Relaxed structures: Si0.125Ge0.875/Si0.90625Ge0.09375 on Si0.25Ge0.75(001)

Each layer is strained to the substrate's lattice, and an alloy is one quasirandom cell.

A superlattice of the two layers (Ge44Si52), relaxed in r2SCAN:
96
Lattice="7.9139 0 0 0 7.9139 0 0 0 32.9247" pbc="T T T"
Si 0.026 0.006 0.703
Ge 3.93 0.003 0.689
Ge -0.001 3.952 0.682
Ge 3.957 3.954 0.664
Si 1.957 0.005 2.075
Ge 5.959 0.005 2.075
Ge 1.984 3.952 2.098
Ge 5.929 3.952 2.1
Ge 2.002 1.945 3.501
Ge 5.911 1.972 3.525
Ge 5.938 5.941 3.503
Ge 1.975 5.967 3.478
Ge 0.004 1.974 4.916
Si 3.952 1.971 4.909
Ge 0.005 5.94 4.925
Ge 3.951 5.944 4.912
Ge 0 0.007 6.348
Ge 3.956 0.029 6.314
Ge 0.005 3.95 6.341
Ge 3.952 3.929 6.308
Ge 1.988 0.01 7.753
Ge 5.925 0.01 7.753
Ge 1.984 3.947 7.759
Ge 5.93 3.947 7.759
Ge 2.003 1.975 9.197
Ge 5.912 1.97 9.203
Ge 1.98 5.939 9.166
Ge 5.936 5.944 9.172
Ge 0.005 1.947 10.61
Si 3.953 1.973 10.587
Ge 3.954 5.94 10.587
Ge 0.005 5.967 10.61
Si 0.027 0.005 12.022
Ge 3.929 0.028 11.995
Ge 3.956 3.929 11.972
Ge 0 3.951 12.002
Si 1.961 0.009 13.387
Ge 5.955 0.01 13.385
Ge 1.987 3.947 13.411
Ge 5.926 3.947 13.412
Ge 2.002 1.944 14.818
Ge 5.911 1.971 14.843
Ge 5.932 5.942 14.808
Ge 1.98 5.967 14.785
Ge 0.004 1.974 16.238
Si 3.952 1.967 16.228
Ge 0.004 5.94 16.228
Ge 3.952 5.947 16.227
Si 3.959 0.026 17.586
Si 3.952 3.932 17.567
Si 0.005 3.958 17.597
Si 7.912 7.913 17.605
Si 1.984 0.005 18.906
Si 5.93 0.003 18.919
Si 1.986 3.952 18.909
Si 5.928 3.953 18.903
Si 1.979 1.974 20.241
Si 5.934 1.981 20.246
Si 1.984 5.939 20.225
Si 5.93 5.932 20.24
Si 0.004 1.976 21.567
Si 3.953 1.975 21.576
Si 0.009 5.938 21.557
Si 3.948 5.938 21.567
Si 0.03 3.957 22.877
Si 3.927 3.961 22.888
Si 0.004 7.913 22.898
Si 3.952 7.909 22.908
Si 1.974 0.002 24.243
Si 1.974 3.955 24.242
Ge 5.94 3.981 24.219
Si 5.94 7.892 24.222
Si 1.978 1.979 25.585
Ge 5.935 1.952 25.606
Si 1.954 5.936 25.563
Si 5.96 5.961 25.583
Si 0.029 1.976 26.944
Si 3.928 1.977 26.949
Si 0.004 5.939 26.922
Ge 3.953 5.939 26.926
Si 3.947 0.021 28.287
Si 3.954 3.937 28.288
Si 0.002 3.96 28.259
Si 0.01 7.912 28.262
Si 5.941 0.003 29.588
Si 1.97 3.959 29.603
Si 5.944 3.954 29.604
Si 1.973 7.912 29.606
Si 1.966 1.976 30.925
Si 5.948 1.969 30.93
Si 1.972 5.938 30.931
Si 5.943 5.945 30.926
Si 3.954 1.973 32.23
Si 3.955 5.941 32.233
Si 0.004 1.952 32.265
Si 0.003 5.962 32.268
